Relaxed point defects in Ca3Ga2N4 (C2/c)

Each is one defect in a periodic cell, named by the atoms that it adds and removes. Nearby atoms may have rearranged, and its site needn't be the most stable one. Unless it was free, the lattice is the bulk crystal's, which may come from another functional.

One interstitial N atom (Ca24Ga16N33, charge -1), relaxed in r2SCAN:
73
Lattice="0.1139 -8.321 -5.5521 0.1139 8.321 -5.5521 10.6272 0 -0.0032" pbc="T T T"
Ca 0.213 0.786 -9.738
Ga 2.367 -1.011 -8.871
Ga 7.633 3.152 -8.873
N 9.137 -0.708 -8.732
N 3.839 3.48 -8.708
Ca 9.577 -3.131 -8.562
Ca 4.279 1.107 -8.594
N 9.542 2.688 -8.544
N 4.268 -1.453 -8.437
N 1.451 -2.663 -8.157
N 6.738 1.437 -8.244
Ca 1.414 3.02 -8.175
Ca 6.738 -1.133 -8.078
N 1.872 0.652 -8.016
N 7.064 -3.472 -7.934
Ga 8.644 0.974 -7.854
Ga 3.337 -3.157 -7.808
Ca 0.161 -0.854 -6.968
Ca 5.412 -5.022 -6.93
Ca 5.47 3.303 -6.94
Ga 2.328 0.999 -6.166
Ga 2.296 -7.365 -6.065
Ga 7.58 -3.18 -6.079
Ga 7.597 5.151 -6.082
N 9.077 0.664 -5.982
N 3.794 4.844 -5.953
N 9.058 -7.662 -5.916
N 3.75 -3.509 -5.934
Ca 9.548 3.065 -5.938
Ca 4.215 -1.122 -5.805
N 9.491 5.67 -5.805
Ca 4.183 7.173 -5.848
Ca 9.504 -5.299 -5.668
N 4.239 1.432 -5.677
N 1.485 2.72 -5.747
N 4.184 -6.88 -5.645
N 9.481 -2.712 -5.645
N 6.667 6.859 -5.464
N 1.371 -5.656 -5.391
N 6.683 -1.455 -5.431
Ca 6.66 -7.227 -5.322
Ca 1.349 -3.012 -5.326
Ca 6.706 1.124 -5.313
N 7.066 -4.845 -5.183
N 1.827 -0.653 -5.21
Ca 1.251 5.158 -5.169
N 1.793 7.585 -5.194
Ga 3.276 3.164 -5.088
N 7.122 3.487 -5.143
Ga 8.58 7.307 -5.052
Ga 3.257 -5.173 -5.011
Ga 8.598 -0.989 -5.047
Ca 5.386 -3.32 -4.166
Ca 0.13 0.919 -4.208
Ca 5.385 5.033 -4.18
N 10.175 3.091 -3.764
Ga 2.238 -0.989 -3.336
Ga 7.449 3.176 -3.252
N 9.019 -0.645 -3.177
N 3.692 3.493 -3.192
Ca 4.13 1.13 -3.083
Ca 9.445 -3.017 -3.006
N 4.135 -1.459 -2.903
N 1.315 -2.707 -2.758
N 6.597 1.426 -2.66
Ca 6.599 -1.136 -2.566
N 9.296 2.801 -2.558
N 7.035 -3.511 -2.4
N 1.754 0.667 -2.395
Ca 1.319 3.06 -2.378
Ga 3.188 -3.177 -2.256
Ga 8.5 0.962 -2.211
Ca 0.062 -0.873 -1.413

One interstitial N atom (Ca24Ga16N33, charge -3), loosely relaxed in r2SCAN:
73
Lattice="0.1139 -8.321 -5.5521 0.1139 8.321 -5.5521 10.6272 0 -0.0032" pbc="T T T"
Ca 10.786 0.794 -9.731
Ga 2.36 -1.002 -8.863
Ga 7.654 3.12 -8.94
N 9.143 -0.662 -8.726
N 3.848 3.472 -8.719
Ca 4.28 1.095 -8.59
N 4.297 -1.426 -8.457
N 9.551 2.684 -8.503
Ca 9.708 -2.951 -8.293
N 6.727 1.421 -8.293
Ca 1.425 3.027 -8.202
N 1.531 -2.641 -8.133
Ca 6.74 -1.155 -8.097
N 7.28 -3.53 -8.026
N 1.866 0.662 -7.988
Ga 3.435 -3.143 -7.849
Ga 8.603 0.995 -7.825
Ca 5.588 -5.13 -7.081
Ca 5.498 3.252 -6.989
Ca 0.166 -0.719 -6.884
Ga 7.6 5.136 -6.159
Ga 7.641 -3.214 -6.131
Ga 2.306 1.013 -6.111
N 8.987 -7.671 -5.957
Ga 2.246 -7.377 -6.03
N 3.796 -3.546 -5.987
N 9.058 0.695 -5.962
N 3.813 4.851 -5.977
Ca 9.589 3.105 -5.931
N 9.479 5.693 -5.92
Ca 4.198 7.181 -5.855
Ca 4.205 -1.114 -5.766
Ca 9.568 -5.353 -5.741
N 4.228 1.425 -5.668
N 1.477 2.734 -5.686
N 9.507 -2.651 -5.646
N 4.11 -6.933 -5.544
N 6.662 -1.498 -5.525
Ca 6.588 -7.304 -5.388
Ca 1.362 -3.039 -5.408
N 6.661 6.783 -5.42
N 1.401 -5.65 -5.348
N 7.091 3.498 -5.268
N 7.09 -4.863 -5.236
N 1.772 -0.633 -5.18
Ca 1.211 5.207 -5.199
N 1.725 7.579 -5.182
Ga 8.548 -0.987 -5.056
Ca 6.729 1.176 -5.096
Ga 3.304 3.189 -5.097
Ga 8.551 7.291 -5.053
Ga 3.299 -5.193 -5.027
Ca 5.403 -3.371 -4.24
Ca 5.51 4.954 -4.218
Ca 10.556 1.079 -4.037
N 9.959 3.372 -3.713
Ga 7.945 3.2 -3.457
Ga 2.138 -1.021 -3.325
N 8.87 -0.629 -3.187
N 3.783 3.497 -3.224
Ca 4.045 1.024 -3.061
Ca 9.433 -3.005 -3.024
N 4.056 -1.525 -2.991
N 1.28 -2.756 -2.771
N 7.028 -3.562 -2.473
Ca 6.516 -1.253 -2.55
N 1.707 0.65 -2.377
Ca 1.472 3.089 -2.414
Ga 3.191 -3.19 -2.286
Ga 8.123 1.048 -2.281
N 9.923 3.112 -2.28
N 6.145 0.943 -2.242
Ca 10.532 -0.765 -1.439

One interstitial N atom (Ca24Ga16N33, charge +2, atomic moments summing to 0.7 μB), loosely relaxed in r2SCAN:
73
Lattice="0.1139 -8.321 -5.5521 0.1139 8.321 -5.5521 10.6272 0 -0.0032" pbc="T T T"
Ca 0.239 0.779 -9.724
Ga 2.375 -1.002 -8.869
Ga 7.633 3.16 -8.845
N 9.128 -0.683 -8.738
N 3.815 3.481 -8.715
Ca 9.574 -2.952 -8.586
Ca 4.261 1.108 -8.569
N 9.556 2.696 -8.517
N 4.273 -1.438 -8.419
N 1.457 -2.706 -8.221
N 6.739 1.442 -8.2
Ca 6.727 -1.135 -8.055
Ca 1.43 3.022 -8.149
N 7.2 -3.53 -7.978
N 1.863 0.665 -7.967
Ga 8.647 0.974 -7.856
Ga 3.372 -3.126 -7.805
Ca 0.184 -0.848 -6.956
Ca 5.435 3.326 -6.963
Ca 5.413 -5.02 -6.884
Ga 2.295 -7.343 -6.068
Ga 7.611 -3.205 -6.074
Ga 2.319 0.991 -6.107
Ga 7.589 5.178 -6.106
N 9.095 0.672 -5.975
Ca 9.539 3.054 -6.008
N 3.746 4.847 -5.957
N 9.061 -7.648 -5.915
N 3.746 -3.508 -5.941
Ca 4.18 7.227 -5.898
Ca 4.204 -1.131 -5.783
N 4.193 -6.868 -5.674
N 9.497 -2.71 -5.669
N 4.203 1.461 -5.677
N 9.485 5.636 -5.718
Ca 9.529 -5.295 -5.558
N 6.685 -1.48 -5.469
N 1.395 2.694 -5.483
N 6.666 6.877 -5.497
N 1.369 -5.643 -5.419
Ca 6.689 1.098 -5.447
Ca 1.357 -3.032 -5.324
Ca 1.336 5.256 -5.279
Ca 6.635 -7.221 -5.23
N 7.095 -4.855 -5.17
N 1.81 -0.67 -5.191
N 7.103 3.484 -5.233
N 1.808 7.626 -5.187
Ga 8.579 -0.997 -5.077
Ga 3.291 3.175 -5.051
Ga 8.565 7.315 -5.058
Ga 3.257 -5.172 -5.017
Ca 5.378 -3.35 -4.192
Ca 0.155 0.785 -4.233
Ca 5.334 5.143 -4.223
N 9.83 3.012 -3.637
Ga 7.172 3.183 -3.401
Ga 2.244 -0.997 -3.316
N 9.019 -0.653 -3.188
N 3.777 3.51 -3.184
Ca 4.159 1.119 -3.094
Ca 9.462 -3.008 -3.024
N 4.135 -1.454 -2.921
N 1.305 -2.697 -2.704
N 6.669 1.459 -2.734
Ca 6.534 -1.211 -2.623
N 9.622 2.674 -2.491
N 7.043 -3.5 -2.414
N 1.752 0.687 -2.408
Ca 1.528 3.071 -2.432
Ga 3.188 -3.172 -2.273
Ga 8.393 0.809 -2.158
Ca 0.072 -0.855 -1.395

One interstitial N atom (Ca24Ga16N33, charge -2, atomic moments summing to 0.7 μB), loosely relaxed in r2SCAN:
73
Lattice="0.1139 -8.321 -5.5521 0.1139 8.321 -5.5521 10.6272 0 -0.0032" pbc="T T T"
Ca 10.823 0.763 -9.715
Ga 2.364 -1.02 -8.861
Ga 7.644 3.139 -8.912
N 9.15 -0.708 -8.706
N 3.835 3.478 -8.731
Ca 4.277 1.093 -8.622
N 9.554 2.685 -8.514
N 4.278 -1.45 -8.448
Ca 9.676 -3.033 -8.314
N 6.734 1.428 -8.281
N 1.487 -2.683 -8.158
Ca 1.429 3.017 -8.179
Ca 6.74 -1.145 -8.096
N 7.247 -3.513 -8.013
N 1.875 0.652 -7.981
Ga 3.387 -3.171 -7.821
Ga 8.62 0.979 -7.84
Ca 5.561 -5.071 -7.042
Ca 5.452 3.268 -6.997
Ca 0.174 -0.772 -6.905
Ga 7.572 5.171 -6.176
Ga 2.27 -7.349 -6.055
Ga 7.629 -3.204 -6.111
Ga 2.314 1.007 -6.108
N 3.791 -3.51 -5.96
N 9.071 0.686 -5.976
N 3.773 4.85 -5.965
N 9.031 -7.687 -5.888
Ca 9.553 3.094 -5.932
N 9.477 5.672 -5.891
Ca 4.192 7.188 -5.863
Ca 4.216 -1.106 -5.79
N 9.513 -2.685 -5.661
N 4.224 1.435 -5.662
N 4.152 -6.904 -5.61
Ca 9.557 -5.344 -5.621
N 1.448 2.719 -5.635
N 6.685 -1.481 -5.506
Ca 6.632 -7.27 -5.379
N 1.4 -5.632 -5.379
N 6.657 6.827 -5.444
Ca 1.376 -3.028 -5.337
N 7.016 3.536 -5.318
Ca 1.258 5.236 -5.291
N 7.092 -4.853 -5.219
N 1.79 -0.646 -5.181
Ca 6.715 1.163 -5.173
N 1.763 7.6 -5.185
Ga 8.575 -0.982 -5.054
Ga 3.288 3.176 -5.071
Ga 3.301 -5.174 -5.047
Ga 8.567 7.275 -5.029
Ca 5.407 -3.334 -4.22
Ca 5.437 5.003 -4.221
Ca 10.64 1.01 -4.117
N 9.752 3.21 -3.688
Ga 7.739 3.264 -3.536
Ga 2.191 -0.998 -3.319
N 8.956 -0.601 -3.19
N 3.74 3.49 -3.197
Ca 9.445 -2.993 -2.992
Ca 4.104 1.081 -3.025
N 4.101 -1.494 -2.943
N 1.298 -2.727 -2.734
Ca 6.579 -1.171 -2.566
N 7.035 -3.515 -2.486
Ca 1.329 3.073 -2.471
N 1.751 0.665 -2.392
N 6.361 1.141 -2.368
Ga 3.198 -3.18 -2.283
N 9.705 2.644 -2.303
Ga 8.343 1.062 -2.196
Ca 10.587 -0.761 -1.43

One interstitial Ca atom (Ca25Ga16N32, charge +2), loosely relaxed in r2SCAN:
73
Lattice="0.1139 -8.321 -5.5521 0.1139 8.321 -5.5521 10.6272 0 -0.0032" pbc="T T T"
Ca 10.825 -1.992 -9.735
Ca 10.822 0.973 -9.735
Ga 7.622 3.152 -8.855
Ga 2.476 -0.932 -8.796
N 9.194 -0.733 -8.775
N 3.855 3.474 -8.754
Ca 4.321 1.161 -8.572
N 9.539 2.692 -8.51
N 4.293 -1.445 -8.419
N 6.753 1.414 -8.245
Ca 1.47 3.023 -8.241
Ca 9.386 -3.199 -7.959
N 1.45 -2.646 -7.994
Ca 6.688 -1.115 -8.047
N 1.885 0.708 -7.969
N 7.095 -3.485 -7.903
Ga 3.36 -3.151 -7.777
Ga 8.638 0.972 -7.843
Ca 5.447 -5.016 -6.978
Ca 0.208 -0.721 -6.873
Ca 5.457 3.303 -6.943
Ga 2.272 -7.349 -6.067
Ga 2.321 1.046 -6.088
Ga 7.551 5.169 -6.147
Ga 7.484 -3.154 -5.986
N 9.079 0.687 -5.976
N 3.814 4.837 -6.016
Ca 1.524 5.125 -5.958
N 9.023 -7.616 -5.945
N 3.78 -3.493 -5.928
Ca 9.492 3.068 -5.855
N 9.461 5.672 -5.921
Ca 4.223 7.207 -5.867
N 4.157 -6.906 -5.669
Ca 9.438 -5.297 -5.677
N 9.434 -2.714 -5.65
Ca 4.199 -1.107 -5.728
N 4.204 1.484 -5.655
N 1.379 2.756 -5.515
N 6.619 6.87 -5.495
N 1.366 -5.632 -5.407
Ca 1.377 -3.007 -5.354
N 6.663 -1.426 -5.415
Ca 6.589 -7.166 -5.344
Ca 6.666 1.143 -5.32
N 7.05 -4.851 -5.169
N 1.79 -0.613 -5.163
N 7.107 3.524 -5.2
Ga 3.284 -5.169 -5.069
Ga 8.436 7.384 -5.118
N 1.717 7.587 -5.138
Ga 8.575 -0.962 -5.049
Ga 3.285 3.19 -5.028
Ca 5.396 -3.346 -4.186
Ca 10.712 0.928 -4.182
Ca 5.397 5.044 -4.181
Ga 2.218 -0.961 -3.31
Ga 7.509 3.191 -3.342
N 9.004 -0.61 -3.198
N 3.685 3.523 -3.17
Ca 9.414 -3.005 -3.014
Ca 4.131 1.145 -3.047
N 4.13 -1.424 -2.947
N 9.414 2.758 -2.849
N 1.357 -2.714 -2.713
N 6.591 1.485 -2.708
Ca 6.596 -1.104 -2.636
Ca 1.302 3.068 -2.507
N 7.011 -3.494 -2.442
Ga 3.307 -3.153 -2.38
N 1.717 0.689 -2.383
Ga 8.473 1.05 -2.272
Ca 10.586 -0.719 -1.489

One interstitial Ca atom (Ca25Ga16N32, charge +1, atomic moments summing to 0.4 μB), relaxed in r2SCAN:
73
Lattice="0.1139 -8.321 -5.5521 0.1139 8.321 -5.5521 10.6272 0 -0.0032" pbc="T T T"
Ca 10.824 -2.007 -9.734
Ca 10.823 0.949 -9.735
Ga 7.638 3.155 -8.857
Ga 2.477 -0.931 -8.797
N 9.168 -0.732 -8.76
N 3.852 3.468 -8.748
Ca 4.319 1.152 -8.576
N 9.55 2.698 -8.503
N 4.305 -1.442 -8.427
N 6.758 1.424 -8.244
Ca 1.446 3.023 -8.214
Ca 9.399 -3.218 -8.014
Ca 6.706 -1.108 -8.049
N 1.896 0.714 -7.981
N 7.087 -3.491 -7.906
N 1.485 -2.564 -7.931
Ga 3.359 -3.143 -7.768
Ga 8.65 0.997 -7.82
Ca 5.436 -5.021 -6.971
Ca 0.206 -0.726 -6.883
Ca 5.474 3.303 -6.946
Ga 7.55 5.177 -6.155
Ga 2.258 -7.323 -6.096
Ga 2.332 1.028 -6.1
Ga 7.494 -3.159 -5.999
N 9.078 0.695 -5.959
N 3.822 4.831 -6.013
N 9.424 5.761 -5.989
N 9.01 -7.61 -5.93
N 3.795 -3.497 -5.923
Ca 1.51 5.107 -5.902
Ca 4.202 7.214 -5.87
N 4.15 -6.896 -5.673
Ca 9.462 -5.299 -5.7
N 9.439 -2.718 -5.661
Ca 4.206 -1.109 -5.737
N 4.223 1.468 -5.658
Ca 9.539 3.14 -5.721
N 1.416 2.701 -5.536
N 6.602 6.875 -5.493
N 1.357 -5.624 -5.415
Ca 1.371 -3.011 -5.372
N 6.665 -1.434 -5.416
Ca 6.588 -7.171 -5.335
Ca 6.676 1.144 -5.317
N 7.057 -4.854 -5.173
N 1.798 -0.625 -5.164
N 7.116 3.53 -5.189
N 1.739 7.593 -5.155
Ga 3.27 -5.165 -5.064
Ga 8.578 -0.971 -5.052
Ga 8.431 7.385 -5.119
Ga 3.301 3.18 -5.041
Ca 5.397 -3.352 -4.184
Ca 10.709 0.893 -4.182
Ca 5.399 5.048 -4.183
Ga 2.215 -0.97 -3.309
Ga 7.495 3.176 -3.323
N 8.996 -0.625 -3.199
N 3.682 3.53 -3.176
Ca 9.425 -3.011 -2.991
Ca 4.116 1.144 -3.049
N 4.129 -1.432 -2.949
N 9.378 2.699 -2.821
N 1.355 -2.72 -2.703
N 6.572 1.463 -2.708
Ca 6.585 -1.109 -2.629
Ca 1.256 3.138 -2.639
N 7 -3.497 -2.446
Ga 3.3 -3.16 -2.37
N 1.716 0.696 -2.405
Ga 8.461 1.027 -2.257
Ca 10.587 -0.725 -1.48

One interstitial Ga atom (Ca24Ga17N32, charge +3), loosely relaxed in r2SCAN:
73
Lattice="0.1139 -8.321 -5.5521 0.1139 8.321 -5.5521 10.6272 0 -0.0032" pbc="T T T"
Ga 0.201 -1.675 -9.719
Ca 10.824 1.109 -9.723
Ga 2.462 -0.888 -8.81
N 9.32 -0.728 -8.798
Ga 7.674 3.146 -8.833
N 3.858 3.484 -8.749
Ca 4.333 1.179 -8.537
N 4.256 -1.462 -8.439
N 9.576 2.712 -8.418
N 1.299 -2.603 -8.338
N 6.81 1.385 -8.253
Ca 9.386 -3.234 -8.159
Ca 1.478 3.024 -8.071
Ca 6.686 -1.121 -8.036
N 7.084 -3.511 -7.903
N 1.884 0.71 -7.944
Ga 3.308 -3.151 -7.845
Ga 8.695 0.995 -7.8
Ca 5.413 -5 -6.954
Ca 0.202 -0.801 -6.871
Ca 5.498 3.318 -6.931
Ga 2.22 -7.326 -6.087
Ga 2.32 0.994 -6.058
N 3.685 -3.486 -5.971
Ga 7.507 -3.165 -6.01
N 9.093 0.651 -5.954
N 3.831 4.812 -5.983
Ga 7.604 5.169 -6.045
N 9.03 -7.614 -5.946
Ca 4.227 7.2 -5.853
Ca 9.438 -5.297 -5.82
N 9.456 -2.728 -5.704
Ca 4.191 -1.138 -5.729
N 4.222 1.45 -5.665
Ca 9.515 3.033 -5.727
Ca 1.526 5.087 -5.738
N 4.105 -6.936 -5.63
N 1.34 -5.611 -5.466
N 1.401 2.695 -5.454
N 9.615 5.72 -5.55
N 6.657 6.857 -5.454
N 6.661 -1.446 -5.426
Ca 6.581 -7.144 -5.349
Ca 1.34 -3.061 -5.255
Ca 6.663 1.112 -5.31
N 1.8 -0.678 -5.156
N 7.132 3.508 -5.17
Ga 3.243 -5.175 -5.054
N 7.06 -4.84 -5.139
Ga 8.452 7.431 -5.078
N 1.592 7.593 -5.09
Ga 8.569 -0.998 -5.048
Ga 3.323 3.138 -5.029
Ca 5.402 -3.347 -4.171
Ca 0.086 0.833 -4.166
Ca 5.4 5.028 -4.167
Ga 2.228 -1 -3.287
Ga 7.477 3.136 -3.305
N 9.001 -0.679 -3.18
N 3.667 3.508 -3.164
Ca 9.457 -3.062 -3.085
Ca 4.136 1.111 -3.024
N 4.137 -1.449 -2.912
N 9.398 2.697 -2.878
N 6.578 1.447 -2.667
N 1.34 -2.731 -2.633
Ca 6.608 -1.138 -2.609
Ca 1.284 3.033 -2.608
N 7.113 -3.487 -2.366
N 1.707 0.65 -2.381
Ga 3.288 -3.166 -2.323
Ga 8.48 0.993 -2.279
Ca 10.599 -0.8 -1.466

One interstitial Ga atom (Ca24Ga17N32, charge +1), loosely relaxed in r2SCAN:
73
Lattice="0.1139 -8.321 -5.5521 0.1139 8.321 -5.5521 10.6272 0 -0.0032" pbc="T T T"
Ca 10.823 0.77 -9.727
Ga 7.599 3.137 -8.902
Ga 2.329 -1.052 -8.809
N 9.125 -0.726 -8.767
N 3.836 3.454 -8.692
Ca 4.252 1.071 -8.586
N 9.512 2.635 -8.605
N 4.258 -1.476 -8.447
N 6.705 1.414 -8.255
Ca 9.573 -2.925 -8.223
Ca 1.424 3 -8.207
Ca 6.662 -1.17 -8.114
N 7.171 -3.51 -7.956
N 1.477 -2.611 -7.864
N 1.87 0.668 -7.94
Ga 8.574 0.893 -7.921
Ga 3.361 -3.147 -7.773
Ca 5.48 -5.051 -6.959
Ca 0.198 -0.743 -6.905
Ca 5.424 3.27 -6.934
Ca 9.242 2.996 -6.275
Ga 7.546 -3.192 -6.062
Ga 2.316 0.967 -6.074
Ga 7.542 5.176 -6.122
N 9.034 -7.651 -5.954
Ga 2.33 -7.429 -5.978
N 9.026 0.666 -6.014
N 9.424 5.72 -6.042
N 3.782 -3.546 -5.916
N 3.728 4.809 -5.937
Ca 4.193 -1.151 -5.766
Ca 4.241 7.148 -5.79
Ca 9.479 -5.319 -5.687
N 9.461 -2.708 -5.7
Ca 1.323 5.393 -5.662
N 4.198 -6.906 -5.64
N 4.155 1.475 -5.614
N 1.281 2.632 -5.459
N 6.647 -1.479 -5.444
N 6.643 6.845 -5.44
Ca 6.652 -7.249 -5.311
N 1.392 -5.69 -5.293
Ca 1.362 -2.992 -5.314
Ca 6.645 1.101 -5.3
N 7.068 -4.866 -5.202
N 7.107 3.485 -5.206
Ga 8.552 -1 -5.091
N 1.804 -0.659 -5.118
Ga 8.574 7.271 -5.09
N 1.779 7.592 -5.131
Ga 3.303 -5.187 -4.991
Ga 3.203 3.194 -4.985
Ca 5.393 -3.349 -4.17
Ca 10.711 0.77 -4.175
Ga 10.703 3.617 -4.167
Ca 5.394 4.962 -4.173
Ga 7.583 3.196 -3.356
Ga 2.24 -1 -3.253
N 8.988 -0.657 -3.228
N 3.686 3.485 -3.136
Ca 9.429 -2.989 -3.027
Ca 4.148 1.1 -3.045
N 4.143 -1.478 -2.892
N 9.51 2.64 -2.877
N 6.638 1.474 -2.727
N 1.329 -2.713 -2.647
Ca 6.598 -1.15 -2.583
N 7.006 -3.543 -2.426
Ga 3.241 -3.195 -2.278
N 1.764 0.666 -2.333
Ga 8.479 0.967 -2.27
Ca 1.554 2.991 -2.072
Ca 10.594 -0.745 -1.44

One interstitial Ga atom (Ca24Ga17N32, charge +2, atomic moments summing to 0.7 μB), loosely relaxed in r2SCAN:
73
Lattice="0.1139 -8.321 -5.5521 0.1139 8.321 -5.5521 10.6272 0 -0.0032" pbc="T T T"
Ga 0.204 -1.933 -9.717
Ca 0.199 0.974 -9.72
Ga 2.442 -0.933 -8.768
N 9.327 -0.792 -8.819
Ga 7.645 3.148 -8.842
N 3.866 3.467 -8.738
Ca 4.322 1.149 -8.552
N 9.558 2.697 -8.475
N 4.28 -1.448 -8.436
N 6.799 1.376 -8.263
Ca 1.462 3.019 -8.203
Ca 6.702 -1.133 -8.051
Ca 9.424 -3.241 -8.008
N 1.424 -2.562 -7.975
N 1.896 0.717 -7.954
N 7.09 -3.504 -7.893
Ga 3.351 -3.149 -7.786
Ga 8.681 0.991 -7.818
Ca 5.436 -5.024 -6.958
Ca 0.208 -0.75 -6.878
Ca 5.476 3.296 -6.929
Ga 2.233 -7.331 -6.07
Ga 2.324 1.025 -6.073
Ga 7.563 5.17 -6.102
Ga 7.495 -3.167 -5.988
N 9.085 0.671 -5.966
N 3.821 4.82 -5.994
N 9.019 -7.607 -5.934
N 3.762 -3.501 -5.93
Ca 1.483 5.078 -5.888
N 9.492 5.756 -5.911
Ca 4.209 7.189 -5.833
Ca 9.453 -5.302 -5.689
Ca 4.197 -1.121 -5.721
Ca 9.52 3.078 -5.73
N 4.115 -6.943 -5.624
N 9.438 -2.727 -5.644
N 4.219 1.466 -5.646
N 1.394 2.708 -5.479
N 6.634 6.87 -5.453
N 1.356 -5.625 -5.418
N 6.661 -1.437 -5.418
Ca 6.593 -7.173 -5.34
Ca 1.357 -3.014 -5.339
Ca 6.671 1.123 -5.307
N 7.05 -4.856 -5.15
N 7.127 3.513 -5.177
N 1.801 -0.634 -5.147
Ga 8.473 7.385 -5.118
N 1.587 7.529 -5.068
Ga 3.268 -5.171 -5.045
Ga 8.574 -0.987 -5.043
Ga 3.299 3.169 -5.022
Ca 5.4 -3.346 -4.169
Ca 0.087 0.864 -4.167
Ca 5.4 5.03 -4.167
Ga 2.227 -0.987 -3.293
Ga 7.497 3.165 -3.311
N 9 -0.634 -3.19
N 3.672 3.515 -3.157
Ca 9.441 -3.015 -2.999
Ca 4.128 1.125 -3.032
N 4.14 -1.436 -2.919
N 9.404 2.708 -2.858
N 1.362 -2.729 -2.694
N 6.58 1.461 -2.686
Ca 6.603 -1.121 -2.611
Ca 1.278 3.079 -2.604
N 7.037 -3.503 -2.406
N 1.715 0.67 -2.37
Ga 3.306 -3.167 -2.348
Ga 8.475 1.023 -2.262
Ca 10.591 -0.751 -1.457

N in place of one Ca atom (Ca23Ga16N33, charge +1), loosely relaxed in r2SCAN:
72
Lattice="0.1139 -8.321 -5.5521 0.1139 8.321 -5.5521 10.6272 0 -0.0032" pbc="T T T"
Ca 0.393 0.943 -9.701
Ga 2.342 -1.061 -8.908
Ga 7.321 3.192 -8.939
N 9.162 -0.649 -8.726
Ca 9.579 -3 -8.613
Ca 4.113 1.167 -8.622
N 4.233 -1.489 -8.48
N 1.404 -2.739 -8.286
N 6.805 1.466 -8.263
Ca 6.573 -1.219 -8.19
N 10.171 2.857 -8.064
N 7.146 -3.484 -7.951
N 1.86 0.572 -7.932
Ga 3.292 -3.192 -7.816
N 0.671 2.969 -7.846
Ga 8.472 0.743 -7.686
Ca 5.419 -4.977 -6.921
Ca 0.216 -0.899 -6.94
Ca 5.382 3.334 -6.911
Ga 2.319 -7.303 -6.133
Ga 7.595 -3.139 -6.089
Ga 2.236 1.049 -6.113
Ga 7.623 5.12 -6.06
Ca 9.547 -5.265 -6.038
N 3.693 4.786 -5.962
N 9.098 -7.609 -5.931
N 3.728 -3.459 -5.948
Ca 4.108 -1.058 -5.909
N 9.091 0.702 -5.918
Ca 4.151 7.152 -5.891
N 4.195 -6.847 -5.699
N 4.172 1.48 -5.721
N 9.499 5.617 -5.654
N 1.358 -5.609 -5.57
N 9.495 -2.704 -5.648
N 6.687 -1.419 -5.521
Ca 9.536 3.02 -5.49
N 6.701 6.847 -5.471
Ca 6.641 -7.231 -5.408
Ca 1.329 5.245 -5.43
N 7.157 -4.852 -5.222
Ca 1.348 -3.084 -5.198
N 1.811 -0.685 -5.179
Ca 6.594 1.11 -5.244
N 1.338 2.639 -5.218
N 7.086 3.467 -5.167
N 1.794 7.672 -5.195
Ga 8.607 7.356 -5.055
Ga 3.239 -5.143 -5.038
Ga 8.57 -0.994 -5.04
Ga 3.238 3.143 -5.005
Ca 5.283 -3.135 -4.19
Ca 0.157 0.734 -4.151
Ca 5.344 4.97 -4.203
Ga 2.31 -1.005 -3.301
Ga 7.49 3.173 -3.28
N 3.869 -4.809 -3.245
N 9.002 -0.677 -3.164
N 3.733 3.478 -3.154
Ca 9.493 -2.946 -3.019
Ca 4.15 1.121 -3.023
N 4.177 -1.435 -2.87
N 9.411 2.707 -2.947
N 1.289 -2.6 -2.655
N 6.622 1.444 -2.647
Ca 1.311 3.025 -2.627
Ca 6.599 -1.129 -2.496
N 7.136 -3.521 -2.418
N 1.773 0.668 -2.423
Ga 3.035 -3.376 -2.286
Ga 8.523 0.984 -2.281
Ca 0.085 -0.79 -1.378

N in place of one Ca atom (Ca23Ga16N33, charge -1, atomic moments summing to 1.4 μB), loosely relaxed in r2SCAN:
72
Lattice="0.1139 -8.321 -5.5521 0.1139 8.321 -5.5521 10.6272 0 -0.0032" pbc="T T T"
Ca 0.478 1.028 -9.617
Ga 2.377 -1.068 -8.892
Ga 7.454 3.194 -8.845
N 9.189 -0.656 -8.712
Ca 9.598 -3.025 -8.597
Ca 4.154 1.157 -8.592
N 4.275 -1.518 -8.464
N 1.434 -2.759 -8.324
N 6.76 1.44 -8.212
N 9.407 2.772 -8.159
Ca 6.653 -1.176 -8.13
N 7.179 -3.497 -7.941
N 1.913 0.537 -7.906
Ga 3.303 -3.213 -7.79
Ga 8.576 0.848 -7.737
Ca 5.471 -4.998 -6.912
Ca 0.244 -0.932 -6.924
Ca 5.401 3.325 -6.907
Ga 2.376 -7.304 -6.145
Ga 7.615 -3.162 -6.061
Ga 2.233 1.059 -6.105
Ga 7.611 5.141 -6.048
N 9.111 -7.604 -5.916
Ca 9.582 -5.262 -5.935
N 3.764 -3.465 -5.929
Ca 4.102 -1.086 -5.895
N 9.099 0.663 -5.914
N 3.729 4.791 -5.934
Ca 4.197 7.154 -5.865
N 4.256 -6.87 -5.677
N 1.457 -5.626 -5.653
N 9.512 -2.689 -5.691
N 4.18 1.469 -5.678
Ca 9.6 2.998 -5.65
N 9.512 5.627 -5.681
N 6.701 -1.44 -5.481
Ca 1.351 5.251 -5.426
N 6.72 6.864 -5.427
Ca 6.674 -7.219 -5.317
Ca 6.648 1.098 -5.306
N 7.137 -4.842 -5.157
N 1.808 -0.708 -5.153
N 1.364 2.647 -5.215
N 7.115 3.471 -5.172
N 1.848 7.677 -5.183
Ga 3.277 -5.151 -5.043
Ca 1.297 -3.159 -5.03
Ga 8.604 -1.012 -5.022
Ga 3.248 3.148 -4.987
Ga 8.644 7.367 -5.034
Ca 5.339 -3.19 -4.164
Ca 5.379 4.974 -4.168
Ca 0.153 0.751 -4.144
N 10.107 -5.161 -3.531
Ga 2.317 -0.999 -3.28
Ga 7.537 3.162 -3.301
N 3.824 -4.82 -3.217
N 9.024 -0.672 -3.139
N 3.765 3.467 -3.134
Ca 4.185 1.111 -3.045
Ca 9.499 -2.96 -2.859
N 4.185 -1.45 -2.856
N 9.444 2.705 -2.93
N 6.646 1.449 -2.661
N 1.316 -2.568 -2.575
Ca 1.319 3.022 -2.614
Ca 6.611 -1.107 -2.498
N 7.034 -3.473 -2.379
N 1.803 0.674 -2.426
Ga 3.055 -3.357 -2.257
Ga 8.546 0.998 -2.258
Ca 0.115 -0.738 -1.342
